Relaxed structures: amorphous As13Ge11Se76

A learned potential made each cell by melting and quenching, and DFT then relaxed it at 0 K.

A cell of the glass, with its volume free (As12Ge11Se74), relaxed in r2SCAN+rVV10:
97
Lattice="14.31 0 0 0 14.31 0 0 0 14.31" pbc="T T T"
Se 13.342 1.175 0.049
Se 5.121 8.319 0.33
Se 8.626 6.93 0.503
Ge 10.022 0.266 0.809
Se 4.385 6.166 0.815
Se 2.893 11.81 0.766
Ge 14.131 6.634 0.874
Se 11.371 12.597 1.1
Se 5.494 2.547 1.338
Se 7.195 8.495 1.484
Se 0.248 4.429 1.588
Se 8.22 4.905 1.644
As 2.369 9.681 1.761
Se 0.056 10.089 2.306
Se 9.762 11.676 2.537
Se 11.503 2.816 2.847
Se 13.97 7.853 2.919
Se 9.62 1.283 2.954
Se 3.411 6.449 3.001
Se 5.337 11.381 3.017
Se 3.299 0.077 3.156
As 2.062 4.487 3.223
Se 10.628 6.026 3.233
Se 1.208 1.059 3.287
Se 13.982 13.586 3.436
Se 6.017 3.048 3.573
Se 3.338 10.442 3.879
Se 9.766 8.085 3.965
Se 7.048 10.445 4.31
Se 6.661 0.96 4.526
Se 10.577 12.427 4.682
As 11.762 9.054 4.88
Se 0.962 5.6 5.026
Se 12.063 3.169 5.09
As 3.632 13.421 5.407
Ge 11.069 5.381 5.472
Ge 14.262 13.23 5.774
Se 10.236 10.564 6.05
As 1.034 3.442 6.208
Se 5.164 0.788 6.298
Se 8.22 3.295 6.298
Se 14.259 10.895 6.343
Se 6.912 11.716 6.277
Se 12.225 7.254 6.486
Se 5.082 8.206 6.531
Se 1.823 0.056 6.684
Se 12.359 14.166 6.865
Se 9.247 5.277 7
Se 3.112 4.22 7.133
Se 9.375 1.549 7.386
Ge 6.199 9.964 7.74
Se 13.655 3.582 7.899
Se 5.125 6.646 8.27
Se 0.878 6.978 8.397
Ge 13.657 11.283 8.609
Se 8.192 9.246 8.819
As 2.816 9.816 8.934
Se 12.997 13.557 9.037
Se 5.635 2.819 9.088
As 3.245 3.038 9.197
Se 12.035 9.647 9.208
Se 4.785 11.183 9.191
Ge 3.025 6.714 9.506
Se 8.802 1.475 9.657
As 14.154 5.207 9.68
Se 11.829 5.996 9.77
Se 1.331 11.409 9.913
Se 3.441 13.95 10.028
Se 7.369 13.955 10.16
Se 7.946 5.684 10.425
Ge 5.393 0.928 10.497
Se 10.968 3.91 10.536
Se 3.124 4.84 10.889
Se 3.106 8.558 10.985
Se 0.453 1.95 11.052
Ge 7.712 9.117 11.145
Ge 11.347 10.342 11.393
Se 10.293 12.444 11.546
Se 6.546 7.081 11.673
Ge 1.987 0.306 11.817
Se 9.843 8.629 12.086
As 9.456 4.894 12.164
As 13.704 7.867 12.213
Se 6.787 11.049 12.227
Se 4.825 2.156 12.49
Se 0.538 12.951 12.707
Se 8.337 2.826 12.82
Se 2.243 11.316 12.871
Se 13.069 10.084 12.991
Se 0.187 2.835 13.235
As 8.858 11.655 13.394
Se 1.352 7.546 13.617
Se 3.39 0.733 13.667
Se 12.318 6.484 13.673
Se 11.09 1.905 13.763
Se 7.98 13.824 14.107
As 6.733 4.131 14.256

A cell of the glass, with its volume free (As14Ge11Se78), relaxed in r2SCAN+rVV10:
103
Lattice="14.6642 0 0 0 14.6642 0 0 0 14.6642" pbc="T T T"
Ge 0.113 8.103 0.043
Se 5.808 6.211 0.07
Se 2.665 0.467 0.214
Se 3.725 9.853 0.234
Se 11.409 12.464 0.259
As 11.393 8.778 0.375
Se 0.251 3.149 1.249
Ge 10.154 5.27 1.264
Ge 4.247 11.922 1.26
Se 2.579 2.372 1.473
Se 9.525 13.195 1.549
Se 2.276 13.229 1.604
Se 9.83 7.571 1.824
Se 8.283 3.96 1.939
Se 12.305 4.684 2.157
As 6.779 5.9 2.243
Se 0.08 11.003 2.234
Se 0.302 7.375 2.298
Se 7.129 10.119 2.282
Se 3.092 5.972 2.529
Se 9.018 11.363 2.945
Se 4.883 4.553 2.991
As 13.443 9.126 3.05
Se 5.986 1.507 3.194
Se 5.302 11.224 3.29
Se 11.018 1.256 3.484
Se 7.489 14.429 3.729
Se 14.403 0.294 3.943
Ge 11.614 3.507 4.08
As 2.927 7.611 4.362
Se 3.127 0.326 4.638
Se 9.847 4.802 4.965
Se 1.067 12.07 5.09
Se 11.86 12.536 5.062
As 12.377 0.231 5.23
Se 5.071 7.451 5.412
Se 14.12 9.258 5.381
Se 8.611 0.879 5.467
Ge 5.656 2.21 5.515
Se 3.306 2.451 5.725
Se 13.273 3.394 5.844
Se 14.178 6.945 5.807
Se 8.728 8.873 5.805
As 1.143 14.399 5.812
Se 6.833 4.231 5.949
Se 2.884 10.927 5.975
Se 1.804 6.572 6.259
As 4.832 5.371 6.625
Se 10.899 8.609 6.676
Se 6.714 0.623 6.918
As 11.037 5.24 7.016
Se 8.915 12.546 7.344
Se 11.261 12.472 7.335
Se 5.853 11.021 7.392
Se 11.621 2.929 7.489
Ge 8.107 10.335 7.582
Se 2.155 10.013 8.023
Se 9.021 5.685 8.281
Se 5.748 5.958 8.777
Ge 10.093 7.739 8.775
Se 14.366 13.125 9.002
Se 13.47 0.607 9.291
Se 1.176 3.213 9.309
Se 8.75 2.454 9.354
As 13.511 8.739 9.396
Se 3.03 11.668 9.47
Se 4.994 2.341 9.592
Se 0.778 7.294 9.636
As 5.079 10.384 9.606
Se 8.564 9.304 9.677
Se 8.371 0.201 9.992
Se 3.748 6.052 9.971
Se 11.888 7.174 10.219
Ge 3.232 3.735 10.412
As 0.515 1.453 10.837
Se 6.439 11.995 10.807
Ge 13.284 12.135 10.896
Se 10.937 12.319 10.92
Se 10.19 3.165 11.05
Se 14.241 10.017 11.316
Se 7.702 5.969 11.593
Ge 5.236 1.212 11.669
Se 0.616 6.117 11.66
Se 3.511 14.211 11.71
Se 7.459 0.452 12.126
Se 13.837 2.903 12.251
Ge 4.832 12.405 12.516
As 8.584 3.975 12.693
Se 2.841 3.368 12.757
Se 6.831 9.181 12.796
Se 3.16 10.709 12.77
Se 13.732 13.513 12.778
Se 10.407 9.184 12.879
As 11.317 13.768 12.878
Se 5.073 2.906 13.312
Se 1.865 7.201 13.355
Se 10.596 4.941 13.609
Se 8.627 10.528 13.583
As 7.772 7.162 13.684
Se 12.763 7.123 13.921
Se 13.864 1.825 14.384
Se 14.372 10.468 14.634
Se 5.909 12.948 14.552

A cell of the glass, with its volume free (As12Ge11Se74), relaxed in r2SCAN+rVV10:
97
Lattice="14.3134 0 0 0 14.3134 0 0 0 14.3134" pbc="T T T"
Se 2.461 6.04 0.047
Se 8.369 6.595 0.239
Se 8.049 0.987 0.347
Se 7.065 13.173 0.252
Se 11.778 3.182 0.42
Se 14.11 11.622 0.409
Ge 4.222 4.8 1.025
Se 4.844 10.667 1.015
Se 11.902 11.419 1.372
Se 10.007 4.005 1.723
Se 3.107 9.246 1.684
Se 2.905 13.854 1.739
Se 6.882 9.773 1.789
Se 2.737 3.324 2.133
Se 11.572 13.543 2.225
Se 5.821 5.706 2.525
Se 0.832 0.268 2.567
Se 10.143 8.335 3.128
Se 13.437 6.739 3.157
As 9.889 2.227 3.381
Se 6.251 13.663 3.578
Ge 4.04 0.235 3.684
Se 2.617 9.909 3.907
Se 3.901 2.629 4.048
Se 0.445 10.864 4.006
Se 7.713 3.011 4.103
Se 10.094 10.457 4.148
Se 11.414 6.843 4.38
Se 12.416 13.456 4.438
Se 4.511 6.04 4.462
Ge 0.634 13.2 4.539
As 0.961 6.941 4.73
Se 5.662 8.13 4.716
Se 11.32 3.415 4.915
Ge 7.176 0.93 5.088
Se 7.949 10.594 5.143
Se 0.472 4.659 5.468
Se 2.909 13.578 5.505
Se 9.093 14.089 5.856
As 11.789 1.704 6.535
Se 4.837 10.987 6.456
Se 5.494 1.254 6.739
Se 14.242 7.928 6.655
As 1.884 9.345 6.915
Ge 5.29 8.712 6.992
Se 14.298 13.663 6.978
Se 2.066 4.335 7.141
Se 1.679 2.019 7.188
Se 7.085 4.702 7.44
Ge 8.449 10.166 7.458
Se 9.604 1.298 7.593
Se 10.729 9.56 7.742
As 13.589 11.521 7.696
Se 3.374 7.658 7.894
Se 10.455 6.252 7.974
Se 12.727 3.322 8.071
As 6.647 2.542 8.447
Se 5.148 12.368 8.391
Se 7.08 8.484 8.504
Se 8.511 12.144 8.788
Se 1.248 10.619 8.872
As 10.629 4.069 8.987
As 5.922 5.534 9.376
Se 4.641 3.458 9.528
Ge 10.533 11.162 9.524
Se 12.467 12.536 9.586
Se 2.482 14.09 9.651
As 1.608 1.993 9.759
Se 0.989 5.037 9.846
Se 13.094 8.504 9.911
Ge 11.168 7.088 10.067
Se 4.5 11.248 10.345
Se 13.59 1.604 10.472
Se 7.794 5.165 10.916
Ge 0.327 6.972 10.916
Se 11.521 4.96 11.065
Se 9.31 8.218 11.11
Se 5.691 0.537 11.226
Se 9.186 13.935 11.436
Se 2.22 8.284 11.499
Se 6.471 10.897 11.57
Se 10.319 10.232 11.717
As 3.465 14.11 11.864
As 3.426 6.299 12.127
Se 14.03 14.294 12.144
Ge 7.034 13.152 12.188
Se 2.669 2.038 12.516
Se 5.323 7.714 12.642
Se 10.688 2.349 12.837
Se 13.728 10.465 12.764
Ge 6.752 5.859 12.951
Se 13.361 6.545 12.984
As 10.072 0.172 13.647
Se 5.634 3.881 13.641
Se 0.756 1.378 13.713
Se 13.989 8.467 14.104
Se 8.137 8.931 14.295

A cell of the glass, with its volume free (As14Ge11Se78), relaxed in r2SCAN+rVV10:
103
Lattice="14.6491 0 0 0 14.6491 0 0 0 14.6491" pbc="T T T"
Se 13.528 8.946 0.167
Ge 8.235 11.629 0.191
Se 10.992 1.115 0.406
Se 3.384 7.683 0.687
Se 0.806 12.896 0.678
Se 2.664 3.225 0.8
Se 5.418 0.446 1.213
Se 1.331 6.69 1.283
Se 11.947 7.585 1.404
As 13.454 11.94 1.642
Se 14.521 9.783 2.115
Ge 3.828 1.852 2.336
Se 14.098 4.352 2.297
Se 8.086 12.513 2.386
Se 8.588 8.859 2.457
As 10.565 0.162 2.589
Se 8.668 1.668 2.632
As 1.838 4.685 2.554
Se 7.993 5.263 2.954
Se 2.333 0.48 3.609
Se 11.232 10.496 3.627
Se 2.751 11.035 3.622
Se 13.714 13.228 3.677
Se 5.164 3.133 3.804
Se 10.199 5.068 3.818
Se 5.039 7.574 3.763
Ge 7.393 7.368 3.887
As 8.825 10.774 3.905
Se 11.768 1.484 4.315
Ge 9.799 2.783 4.401
Se 13.506 4.402 4.574
Se 4.179 12.616 4.596
Se 1.696 2.282 4.957
Se 12.256 11.966 5.126
Se 12.642 8.017 5.154
Se 1.083 10.658 5.21
Se 6.095 11.335 5.181
Se 14.34 6.442 5.434
As 3.823 3.135 5.826
Se 8.982 13.519 5.81
Se 2.872 5.35 5.951
Se 7.763 7.87 6.148
As 5.303 8.168 6.094
Se 1.881 8.637 6.213
Se 8.372 2.396 6.296
Se 5.29 0.298 6.664
Se 13.439 0.281 7.04
Se 4.723 6.071 7.226
As 9.781 0.648 7.286
Se 11.465 7.846 7.256
Ge 7.136 13.555 7.284
Se 11.608 3.672 7.368
Se 6.39 11.307 7.536
Se 13.666 2.495 7.666
Se 10.726 9.992 7.744
Se 2.852 12.595 8.335
Se 7.847 4.412 8.437
Se 1.828 8.687 8.557
Se 14.383 11.674 8.643
Se 2.558 1.583 8.658
As 4.235 14.506 8.824
Se 8.22 0.063 9.054
Se 14.002 13.901 9.186
Ge 10.07 3.948 9.257
Se 4.003 9.063 9.366
Ge 12.213 10.946 9.412
Se 14.134 5.676 9.502
Se 7.245 6.321 9.719
Se 3.276 4.978 9.932
Ge 3.754 11.306 10.116
Se 11.27 12.996 10.1
Se 10.574 5.865 10.565
Se 10.219 2.089 10.749
Se 5.567 2.234 10.724
As 3.198 2.717 10.726
Se 9.283 11.775 10.693
Se 5.991 11.906 10.692
Ge 1.271 5.604 11.025
Se 12.516 2.448 11.231
Ge 12.605 4.857 11.163
Se 12.45 9.611 11.399
As 6.247 5.465 11.779
Se 8.743 8.42 11.784
Se 0.606 0.038 12.132
Se 1.658 7.68 12.086
Ge 10.252 10.186 12.148
Se 2.407 11.335 12.097
Se 5.487 7.635 12.489
Se 2.676 13.667 12.484
Se 5.224 1.058 12.707
Se 0.671 3.994 12.7
As 5.654 12.404 13.096
As 3.469 6.539 13.24
Se 8.081 5.159 13.323
Se 13.491 5.393 13.305
Se 7.733 13.532 13.524
Se 12.251 14.121 13.946
As 8.594 7.417 13.995
Se 6.272 10.401 14.334
Se 10.808 6.39 14.442
As 14.457 0.274 14.455
Se 10.39 10.693 14.494
Se 6.324 2.156 14.56

A cell of the glass, with its volume free (As12Ge11Se74), relaxed in r2SCAN+rVV10:
97
Lattice="14.3645 0 0 0 14.3645 0 0 0 14.3645" pbc="T T T"
Ge 6.857 5.104 0.232
Se 5.934 7.276 0.224
Se 1.406 13.407 0.445
Ge 2.09 1.302 0.502
Se 11.052 1.933 0.681
Se 3.479 10.446 0.664
Se 10.748 12.493 0.781
Se 7.216 0.919 0.979
Se 0.184 2.59 1.035
Se 6.833 11.016 1.144
As 0.871 5.997 1.225
Se 3.171 5.31 1.537
Se 11.79 14.36 1.777
Se 3.708 1.731 2.18
Se 6.346 4.322 2.41
Se 4.784 11.311 2.379
As 8.01 2.514 2.563
Se 0.942 8.008 2.605
Se 8.423 10.262 2.692
Se 0.108 11.625 2.848
As 9.434 12.443 2.797
Se 2.741 3.635 3.147
Se 10.736 7.405 3.082
Se 8.63 6.326 3.183
Se 12.607 10.326 3.424
Se 12.176 5.604 3.638
Se 5.461 7.865 3.753
Se 13.005 2.303 4.073
Se 1.876 10.798 4.161
Se 6.742 1.389 4.268
Se 11.167 11.875 4.436
As 1.749 6.752 4.489
Se 0.279 0.845 4.885
Se 7.362 7.047 5.059
Se 3.671 8.2 5.229
Se 9.633 3.676 5.544
Se 2.682 12.665 5.492
Se 3.701 1.345 5.873
Ge 12.757 6.118 5.917
Ge 8.254 1.811 6.033
Se 9.623 14.238 6.039
Ge 11.705 2.632 6.082
Se 0.2 7.678 6.124
Se 5.945 10.623 6.161
Se 4.63 4.896 6.33
Se 10.778 9.14 6.262
As 1.507 2.236 6.473
Ge 3.959 11.507 7.139
Se 10.96 6.986 7.199
Se 12.625 10.275 7.163
Se 13.074 4.159 7.303
Ge 4.893 2.768 7.359
Se 11.298 0.729 7.468
Se 7.053 2.118 8.044
Se 5.625 6.099 8.092
Se 2.709 9.78 8.207
Se 6.891 9.91 8.19
Se 1.148 0.718 8.299
Se 1.784 5.668 8.554
Se 11.173 11.524 8.625
Se 4.769 13.201 8.59
Se 0.999 11.387 8.734
Ge 6.602 11.927 9.439
Se 8.547 13.384 9.412
Se 4.076 2.901 9.598
Ge 3.929 5.293 9.553
As 0.701 2.341 9.993
Se 12.673 1.855 10.116
Se 0.752 6.994 10.199
Se 12.735 12.385 10.201
Se 10.913 8.492 10.288
As 13.995 10.319 10.398
Se 9.817 3.732 10.648
As 12.196 4.163 10.608
Se 7.608 6.615 10.956
Se 9.57 10.265 11.318
Se 5.141 9.329 11.543
Se 1.214 0.729 11.696
Se 3.961 6.165 11.728
Se 2.714 11.798 11.731
Se 8.687 13.601 11.727
Se 6.117 11.451 11.755
Ge 9.452 5.626 12.03
As 1.573 5.666 12.037
Se 11.384 7.089 12.049
Se 6.652 0.384 12.11
Se 0.727 10.782 12.5
Ge 6.932 8.164 12.609
Se 3.073 1.774 12.735
Se 5.973 3.642 12.959
Se 12.866 4.248 12.962
As 7.805 2.1 13.312
Se 8.862 9.378 13.332
As 13.03 1.931 13.619
Se 1.243 7.405 13.664
As 3.483 12.572 13.869
Se 9.24 5.078 14.362

A cell of the glass, with its volume free (As14Ge11Se78), relaxed in r2SCAN+rVV10:
103
Lattice="14.6618 0 0 0 14.6618 0 0 0 14.6618" pbc="T T T"
Se 0.923 14.475 0.246
As 4.947 4.007 0.255
Se 9.821 3.923 0.548
Ge 13.782 12.988 0.464
Se 6.102 10.76 0.601
As 7.617 8.879 0.799
Se 8.179 13.225 0.845
Se 4.168 9.433 1.013
Se 7.947 2.671 1.197
Se 0.096 10.968 1.231
Se 5.565 6.103 1.339
Se 12.8 9.654 1.482
Se 3.304 1.575 1.603
Se 11.895 13.733 1.737
Ge 1.992 4.86 1.868
Se 0.217 3.292 2.027
As 4.906 14.478 1.981
Se 1.215 7.096 2.102
Se 9.382 9.703 2.221
As 1.593 0.157 2.531
Se 3.265 13.074 2.994
Se 11.76 3.124 3.351
Se 3.708 4.584 3.607
Se 9.358 6.107 3.61
Se 13.043 8.893 3.659
Se 9.085 0.402 3.812
As 2.722 7.562 3.958
Ge 8.612 8.322 4.008
Se 6.217 8.473 4.02
As 13.87 4.045 4.095
Se 6.563 12.154 4.14
Se 2.154 9.904 4.386
As 13.467 12.623 4.438
Se 3.27 2.611 4.841
Se 12.226 10.638 5.034
As 9.935 13.085 4.972
Se 7.288 1.257 5.052
Se 10.626 3.064 5.399
Se 14.371 2.172 5.521
Ge 6.796 10.228 5.538
Ge 10.113 5.341 5.737
Se 6.646 5.224 5.84
Se 1.435 6.815 5.872
Se 0.826 12.583 5.899
Ge 6.678 13.79 5.869
Se 12.054 13.891 5.913
Se 9.042 9.485 6.007
As 0.784 9.137 6.235
Se 1.651 3.14 6.434
Se 11.987 6.549 6.574
As 4.093 8.606 6.994
Se 8.638 13.094 7.052
Se 4.656 14.024 7.065
Se 4.859 5.029 7.303
Se 8.452 5.16 7.433
Se 0.69 14.244 7.513
Se 5.639 10.369 7.583
Se 2.22 9.567 8.142
As 10.728 7.491 8.389
Se 13.776 3.936 8.605
Se 4.928 6.989 8.6
Se 12.474 9.082 8.742
Se 9.875 2.088 8.761
Se 10.709 14.596 9.009
Se 6.216 2.248 9.052
Ge 5.511 14.633 9.224
Se 14.239 13.325 9.428
As 0.776 2.563 9.67
As 1.488 6.232 9.831
Se 9.241 10.367 9.992
Se 2.944 12.391 9.996
Se 7.277 13.236 10.026
Se 12.837 0.368 10.101
Se 2.617 4.099 10.124
Se 10.761 5.866 10.196
Se 8.147 2.432 10.357
Se 3.465 14.657 10.431
Ge 12.913 4.974 10.551
Se 11.477 10.046 10.658
Se 7.521 6.779 10.939
Se 3.129 7.543 11.112
Se 5.784 10.05 11.359
Ge 7.933 9.06 11.542
Se 14.477 6.403 11.572
Se 0.082 2.547 12.037
Se 12.489 3.141 12.032
Se 0.718 10.31 12.002
Se 6.393 12.234 11.957
Se 2.259 12.017 12.272
Se 5.799 4.388 12.668
Se 1.912 8.477 12.874
Se 13.035 12.973 12.874
Se 9.513 4.464 12.959
Se 10.004 0.637 13.16
As 7.582 5.931 13.19
Se 5.813 0.842 13.413
Se 11.17 11.582 13.356
Se 9.144 9.206 13.599
Se 2.674 4.515 14.274
Ge 8 0.699 14.438
Se 4.609 7.572 14.365
Se 4.81 13.623 14.366
Ge 10.351 13.431 14.595
